Relaxed structures: Pm-3m ErMg(100) on Pm-3m LaCd(100)

9 cells of ErMg(100) on 8 of LaCd(100), with [001] along [011]; the film is strained by −1.8% and −1.8% in the plane and +2.4% along its normal. The learned potential PET-MAD placed the film on the substrate, for up to three pairs of terminations. DFT then relaxed up to 6 Å on each side of the interface, with the rest of the substrate held and the rest of the film rigid, and the same atoms of each slab alone.

The interface (24 Cd, 36 Er, 24 La and 36 Mg atoms), relaxed in r2SCAN+rVV10:
120
Lattice="7.8105 7.8105 0 -7.8105 7.8105 0 0 0 38.4" pbc="T T F"
La 0.001 3.9 6.56
La -3.904 7.806 6.56
La 0.001 7.806 6.56
La 3.906 7.806 6.56
La -3.904 11.711 6.56
La 0.001 11.711 6.56
La 3.906 11.711 6.56
La 0.001 15.616 6.56
Cd -1.951 1.949 8.311
Cd -5.856 5.855 8.311
Cd -1.951 5.855 8.311
Cd 1.955 5.855 8.311
Cd -5.856 9.76 8.311
Cd -1.951 9.76 8.311
Cd 1.955 9.76 8.311
Cd -1.951 13.665 8.311
La -0.001 0.002 10.33
La -3.906 3.907 10.33
La -0.001 3.907 10.33
La 3.904 3.907 10.33
La -3.906 7.812 10.33
La -0.001 7.812 10.33
La 3.904 7.812 10.33
La -0.001 11.717 10.33
Cd -5.72 5.814 12.143
Cd 2.003 2.01 12.201
Cd 2.082 5.744 12.207
Cd 5.749 5.854 12.201
Cd -2.132 5.713 12.304
Cd -2.017 9.822 12.319
Cd 2.264 9.888 12.433
Cd 5.52 9.855 12.464
La 0.142 7.721 13.669
La 7.687 7.86 13.969
La 0.196 11.958 14.044
La -4.057 7.708 14.13
La -0.136 3.825 14.228
La 3.894 3.951 14.184
La 3.913 7.687 14.702
La -4.041 4.125 15.014
Cd -1.685 9.659 15.307
Cd 1.609 5.733 15.918
Cd -1.792 1.896 16.239
Cd 1.204 9.556 16.232
Cd -1.504 6.819 16.297
Cd -6.523 6.725 16.506
Cd -1.634 12.327 16.624
Cd -4.215 9.646 16.714
Er 0.9 1.869 17.795
Er 6.218 7.128 17.94
Er -1.543 4.397 18.043
Er 3.507 4.588 18.089
Er -4.032 6.878 18.122
Er 3.622 9.609 18.129
Er 1.136 12.075 18.126
Er -1.498 9.584 18.273
Er 0.984 7.138 18.351
Mg -6.772 7.051 19.868
Mg -4.294 9.638 19.886
Mg -1.584 12.329 19.924
Mg -1.533 1.814 20.009
Mg -4.119 4.38 20.079
Mg 1 4.356 20.065
Mg -1.583 6.94 20.115
Mg 3.708 7.049 20.108
Mg 1.091 9.657 20.171
Er 1.039 1.786 21.933
Er 3.645 4.404 21.906
Er -4.198 7.034 21.901
Er 1.056 6.995 21.941
Er 6.28 7.027 21.931
Er -1.603 9.643 21.858
Er 1.031 12.277 21.894
Er -1.562 4.394 21.96
Er 3.679 9.624 21.953
Mg -1.561 1.812 23.801
Mg -4.165 4.416 23.801
Mg 1.042 4.416 23.801
Mg -6.768 7.019 23.801
Mg -1.561 7.019 23.801
Mg 3.646 7.019 23.801
Mg -4.165 9.623 23.801
Mg 1.042 9.623 23.801
Mg -1.561 12.226 23.801
Er 1.042 1.812 25.719
Er -1.561 4.416 25.719
Er 3.646 4.416 25.719
Er -4.165 7.019 25.719
Er 1.042 7.019 25.719
Er 6.249 7.019 25.719
Er -1.561 9.623 25.719
Er 3.646 9.623 25.719
Er 1.042 12.226 25.719
Mg -1.559 1.812 27.673
Mg -4.162 4.416 27.673
Mg 1.044 4.416 27.673
Mg -6.766 7.019 27.673
Mg -1.559 7.019 27.673
Mg 3.648 7.019 27.673
Mg -4.162 9.623 27.673
Mg 1.044 9.623 27.673
Mg -1.559 12.226 27.673
Er 1.044 1.811 29.659
Er -1.56 4.415 29.659
Er 3.647 4.415 29.659
Er -4.163 7.018 29.659
Er 1.044 7.018 29.659
Er 6.251 7.018 29.659
Er -1.56 9.622 29.659
Er 3.647 9.622 29.659
Er 1.044 12.225 29.659
Mg -1.558 1.812 31.691
Mg -4.162 4.416 31.691
Mg 1.045 4.416 31.691
Mg -6.765 7.019 31.691
Mg -1.558 7.019 31.691
Mg 3.649 7.019 31.691
Mg -4.162 9.623 31.691
Mg 1.045 9.623 31.691
Mg -1.558 12.226 31.691

The strained slab of Pm-3m ErMg(100) alone (36 Er and 36 Mg atoms), relaxed in r2SCAN+rVV10:
72
Lattice="7.8105 7.8105 0 -7.8105 7.8105 0 0 0 26.88" pbc="T T F"
Er 1.044 1.806 6.809
Er -1.56 4.409 6.809
Er 3.647 4.409 6.809
Er -4.163 7.013 6.809
Er 1.044 7.013 6.809
Er 6.251 7.013 6.809
Er -1.56 9.616 6.809
Er 3.647 9.616 6.809
Er 1.044 12.22 6.809
Mg -1.56 1.806 8.634
Mg -4.163 4.409 8.634
Mg 1.044 4.409 8.634
Mg -6.767 7.013 8.634
Mg -1.56 7.013 8.634
Mg 3.647 7.013 8.634
Mg -4.163 9.616 8.634
Mg 1.044 9.616 8.634
Mg -1.56 12.22 8.634
Er 1.044 1.806 10.509
Er -1.56 4.409 10.509
Er 3.647 4.409 10.509
Er -4.163 7.013 10.509
Er 1.044 7.013 10.509
Er 6.25 7.013 10.509
Er -1.56 9.616 10.509
Er 3.647 9.616 10.509
Er 1.043 12.22 10.509
Mg -1.56 1.806 12.429
Mg -4.164 4.409 12.429
Mg 1.043 4.409 12.429
Mg -6.767 7.013 12.429
Mg -1.56 7.013 12.429
Mg 3.647 7.013 12.429
Mg -4.164 9.616 12.429
Mg 1.043 9.616 12.429
Mg -1.56 12.22 12.429
Er 1.043 1.806 14.348
Er -1.56 4.409 14.348
Er 3.647 4.409 14.348
Er -4.164 7.013 14.348
Er 1.043 7.013 14.348
Er 6.25 7.013 14.348
Er -1.56 9.616 14.348
Er 3.647 9.616 14.348
Er 1.043 12.22 14.348
Mg -1.558 1.806 16.301
Mg -4.162 4.409 16.301
Mg 1.045 4.409 16.301
Mg -6.765 7.013 16.301
Mg -1.558 7.013 16.301
Mg 3.649 7.013 16.301
Mg -4.162 9.616 16.301
Mg 1.045 9.616 16.301
Mg -1.558 12.22 16.301
Er 1.044 1.804 18.287
Er -1.559 4.408 18.287
Er 3.648 4.408 18.287
Er -4.162 7.012 18.287
Er 1.044 7.012 18.287
Er 6.252 7.012 18.287
Er -1.559 9.615 18.287
Er 3.648 9.615 18.287
Er 1.045 12.219 18.287
Mg -1.557 1.806 20.319
Mg -4.161 4.409 20.319
Mg 1.046 4.409 20.319
Mg -6.764 7.013 20.319
Mg -1.557 7.013 20.319
Mg 3.65 7.013 20.319
Mg -4.161 9.616 20.319
Mg 1.046 9.616 20.319
Mg -1.557 12.22 20.319

The interface (24 Cd, 36 Er, 24 La and 36 Mg atoms), relaxed in r2SCAN+rVV10:
120
Lattice="7.8105 7.8105 0 -7.8105 7.8105 0 0 0 40.32" pbc="T T F"
Cd -1.948 5.85 7.102
Cd 1.957 5.85 7.102
Cd -5.853 9.755 7.102
Cd -1.948 9.755 7.102
Cd 1.957 9.755 7.102
Cd 5.863 9.755 7.102
Cd -1.948 13.66 7.102
Cd 1.957 13.66 7.102
La 0.003 3.897 8.922
La -3.903 7.803 8.922
La 0.003 7.803 8.922
La 3.908 7.803 8.922
La -3.903 11.708 8.922
La 0.003 11.708 8.922
La 3.908 11.708 8.922
La 0.003 15.613 8.922
Cd -1.945 1.954 10.88
Cd -5.851 5.859 10.88
Cd -1.945 5.859 10.88
Cd 1.96 5.859 10.88
Cd -5.851 9.765 10.88
Cd -1.945 9.765 10.88
Cd 1.96 9.765 10.88
Cd -1.945 13.67 10.88
La -0.024 3.879 12.738
La 0.035 11.743 12.71
La -0.01 7.828 12.839
La -3.885 11.717 12.814
La -3.88 4.012 12.895
La -7.695 7.839 12.886
La 3.936 7.842 12.851
La -3.994 7.645 12.962
Cd -1.873 2.045 14.648
Cd 1.825 5.73 14.556
Cd -2.031 9.726 14.557
Cd 1.891 10.005 14.699
Cd -1.708 13.61 14.674
Cd 2.051 2.063 14.812
Cd -1.779 5.841 14.899
Cd 1.74 13.457 14.987
La 3.81 7.734 16.243
La -3.786 7.928 16.614
La 7.552 7.886 16.701
La 3.987 11.474 16.707
La 0.218 3.875 16.779
La 3.988 4.506 16.77
La 0.543 7.873 16.765
La -0.489 11.237 16.846
Er 1.764 5.701 19.421
Er 1.684 10.572 19.406
Er -1.17 13.432 19.405
Er -1.155 2.81 19.528
Er -3.497 5.613 19.505
Er -1.103 8.228 19.543
Er 4.251 8.188 19.546
Er -6.153 8.302 19.483
Er -3.538 10.658 19.532
Mg 1.58 3.073 21.339
Mg -0.908 10.854 21.32
Mg 1.575 13.344 21.314
Mg -0.882 5.536 21.35
Mg 4.206 5.523 21.401
Mg -3.636 8.13 21.39
Mg 1.577 8.145 21.403
Mg 6.876 8.096 21.366
Mg 4.147 10.819 21.369
Er -1.012 2.935 23.208
Er -3.581 5.562 23.212
Er -6.197 8.182 23.21
Er -1.005 8.189 23.213
Er 4.227 8.174 23.203
Er -3.575 10.756 23.21
Er 1.633 5.58 23.281
Er 1.613 10.769 23.254
Er -0.99 13.374 23.259
Mg 1.616 2.962 25.105
Mg -0.987 5.566 25.105
Mg 4.22 5.566 25.105
Mg -3.591 8.169 25.105
Mg 1.616 8.169 25.105
Mg 6.823 8.169 25.105
Mg -0.987 10.773 25.105
Mg 4.22 10.773 25.105
Mg 1.616 13.376 25.105
Er -0.987 2.962 27.024
Er -3.591 5.566 27.024
Er 1.616 5.566 27.024
Er -6.194 8.169 27.024
Er -0.987 8.169 27.024
Er 4.22 8.169 27.024
Er -3.591 10.773 27.024
Er 1.616 10.773 27.024
Er -0.987 13.376 27.024
Mg 1.618 2.962 28.977
Mg -0.985 5.566 28.977
Mg 4.222 5.566 28.977
Mg -3.589 8.169 28.977
Mg 1.618 8.169 28.977
Mg 6.825 8.169 28.977
Mg -0.985 10.773 28.977
Mg 4.222 10.773 28.977
Mg 1.618 13.376 28.977
Er -0.986 2.961 30.963
Er -3.59 5.564 30.963
Er 1.618 5.564 30.963
Er -6.193 8.168 30.963
Er -0.986 8.168 30.963
Er 4.221 8.168 30.963
Er -3.59 10.771 30.963
Er 1.617 10.771 30.963
Er -0.986 13.375 30.963
Mg 1.619 2.962 32.996
Mg -0.984 5.565 32.996
Mg 4.223 5.565 32.996
Mg -3.588 8.169 32.996
Mg 1.619 8.169 32.996
Mg 6.826 8.169 32.996
Mg -0.984 10.772 32.996
Mg 4.223 10.772 32.996
Mg 1.619 13.376 32.996

The interface (24 Cd, 36 Er, 24 La and 36 Mg atoms), relaxed in r2SCAN+rVV10:
120
Lattice="7.8105 7.8105 0 -7.8105 7.8105 0 0 0 38.4" pbc="T T F"
La 0.001 3.9 6.791
La -3.904 7.806 6.791
La 0.001 7.806 6.791
La 3.906 7.806 6.791
La -3.904 11.711 6.791
La 0.001 11.711 6.791
La 3.906 11.711 6.791
La 0.001 15.616 6.791
Cd -1.951 1.949 8.542
Cd -5.856 5.855 8.542
Cd -1.951 5.855 8.542
Cd 1.955 5.855 8.542
Cd -5.856 9.76 8.542
Cd -1.951 9.76 8.542
Cd 1.955 9.76 8.542
Cd -1.951 13.665 8.542
La -0.001 0.002 10.561
La -3.906 3.907 10.561
La -0.001 3.907 10.561
La 3.904 3.907 10.561
La -3.906 7.812 10.561
La -0.001 7.812 10.561
La 3.904 7.812 10.561
La -0.001 11.717 10.561
Cd -1.859 5.735 12.383
Cd 1.856 5.932 12.351
Cd 1.86 13.543 12.392
Cd -1.853 13.74 12.352
Cd 1.881 1.948 12.523
Cd -1.869 9.762 12.531
Cd 5.694 9.848 12.656
Cd 2.108 9.851 12.663
La 3.908 4.132 13.946
La -3.898 7.526 14.017
La 0.11 7.753 14.432
La 7.704 7.765 14.416
La -0.042 4.048 14.547
La 0.043 11.872 14.584
La 3.906 7.712 14.959
La -3.893 4.114 15.133
Cd -5.445 9.747 15.591
Cd -2.348 9.746 15.594
Cd -1.611 1.931 16.512
Cd 1.643 9.743 16.498
Cd 2.228 5.193 16.595
Cd -5.886 6.586 16.58
Cd -1.911 6.56 16.59
Cd -2.241 13.051 16.596
Mg -3.879 11.181 17.747
Mg -3.885 8.028 17.784
Mg 1.03 7.243 17.908
Mg 6.855 7.237 17.907
Mg 1.093 1.863 17.976
Mg -1.062 4.364 17.983
Mg -1.037 9.667 17.962
Mg 1.159 12.173 17.988
Mg 3.921 9.754 18.081
Er 3.941 6.823 19.521
Er -3.861 4.749 19.712
Er 1.455 4.444 19.925
Er -1.388 12.255 19.909
Er -1.322 1.884 19.983
Er -6.369 7.144 19.99
Er -1.374 7.144 19.984
Er 1.376 9.693 19.983
Er -3.872 9.689 20.401
Mg 3.935 9.681 21.727
Mg -1.265 4.495 21.779
Mg 1.374 7.079 21.764
Mg 6.505 7.077 21.763
Mg 1.335 12.305 21.774
Mg 1.237 1.904 21.903
Mg 3.942 4.584 21.906
Mg -3.871 7.03 21.95
Mg -1.172 9.716 21.902
Er -1.268 1.89 23.715
Er -3.872 4.494 23.715
Er 1.335 4.494 23.715
Er -6.475 7.097 23.715
Er -1.268 7.097 23.715
Er 3.939 7.097 23.715
Er -3.872 9.701 23.715
Er 1.335 9.701 23.715
Er -1.268 12.304 23.715
Mg 1.335 1.89 25.634
Mg -1.268 4.494 25.634
Mg 3.939 4.494 25.634
Mg -3.872 7.097 25.634
Mg 1.335 7.097 25.634
Mg 6.542 7.097 25.634
Mg -1.268 9.701 25.634
Mg 3.939 9.701 25.634
Mg 1.335 12.304 25.634
Er -1.27 1.89 27.607
Er -3.874 4.494 27.607
Er 1.333 4.494 27.607
Er -6.478 7.097 27.607
Er -1.27 7.097 27.607
Er 3.936 7.097 27.607
Er -3.874 9.7 27.607
Er 1.333 9.7 27.607
Er -1.27 12.304 27.607
Mg 1.337 1.892 29.579
Mg -1.266 4.496 29.579
Mg 3.941 4.496 29.579
Mg -3.87 7.099 29.579
Mg 1.337 7.099 29.579
Mg 6.544 7.099 29.579
Mg -1.266 9.703 29.579
Mg 3.941 9.703 29.579
Mg 1.337 12.306 29.579
Er -1.266 1.89 31.5
Er -3.869 4.494 31.5
Er 1.338 4.494 31.5
Er -6.473 7.097 31.5
Er -1.266 7.097 31.5
Er 3.941 7.097 31.5
Er -3.869 9.7 31.5
Er 1.338 9.701 31.5
Er -1.266 12.304 31.5

The strained slab of Pm-3m ErMg(100) alone (36 Er and 36 Mg atoms), relaxed in r2SCAN+rVV10:
72
Lattice="7.8105 7.8105 0 -7.8105 7.8105 0 0 0 26.88" pbc="T T F"
Mg 1.349 1.902 6.611
Mg -1.258 4.506 6.61
Mg 3.948 4.502 6.614
Mg -3.861 7.111 6.611
Mg 1.347 7.106 6.612
Mg 6.55 7.103 6.611
Mg -1.262 9.712 6.613
Mg 3.946 9.707 6.61
Mg 1.34 12.314 6.61
Er -3.864 4.504 8.65
Er -1.259 1.9 8.651
Er 1.343 4.504 8.656
Er -6.466 7.107 8.653
Er -1.259 7.108 8.655
Er 3.948 7.108 8.655
Er -3.863 9.71 8.658
Er 1.344 9.711 8.654
Er -1.259 12.314 8.657
Mg 1.342 1.901 10.612
Mg -1.261 4.504 10.611
Mg 3.947 4.505 10.613
Mg -3.863 7.106 10.612
Mg 1.344 7.108 10.613
Mg 6.551 7.109 10.612
Mg -1.259 9.711 10.613
Mg 3.948 9.713 10.611
Mg 1.345 12.315 10.612
Er -1.26 1.901 12.539
Er -3.864 4.505 12.539
Er 1.343 4.505 12.539
Er -6.468 7.108 12.539
Er -1.261 7.108 12.539
Er 3.946 7.108 12.539
Er -3.864 9.712 12.539
Er 1.343 9.712 12.539
Er -1.26 12.315 12.539
Mg 1.343 1.901 14.457
Mg -1.261 4.505 14.457
Mg 3.946 4.505 14.457
Mg -3.864 7.108 14.457
Mg 1.343 7.108 14.457
Mg 6.55 7.108 14.457
Mg -1.26 9.712 14.457
Mg 3.946 9.712 14.457
Mg 1.343 12.315 14.457
Er -1.263 1.901 16.43
Er -3.866 4.505 16.43
Er 1.341 4.505 16.43
Er -6.47 7.108 16.43
Er -1.263 7.108 16.43
Er 3.944 7.108 16.43
Er -3.866 9.712 16.43
Er 1.341 9.712 16.43
Er -1.263 12.315 16.43
Mg 1.345 1.903 18.402
Mg -1.259 4.507 18.402
Mg 3.948 4.507 18.402
Mg -3.862 7.11 18.402
Mg 1.345 7.11 18.402
Mg 6.552 7.11 18.402
Mg -1.259 9.714 18.402
Mg 3.948 9.714 18.402
Mg 1.345 12.317 18.402
Er -1.258 1.901 20.323
Er -3.862 4.505 20.323
Er 1.345 4.505 20.323
Er -6.465 7.108 20.323
Er -1.258 7.108 20.323
Er 3.949 7.108 20.323
Er -3.862 9.712 20.323
Er 1.345 9.712 20.323
Er -1.258 12.315 20.323
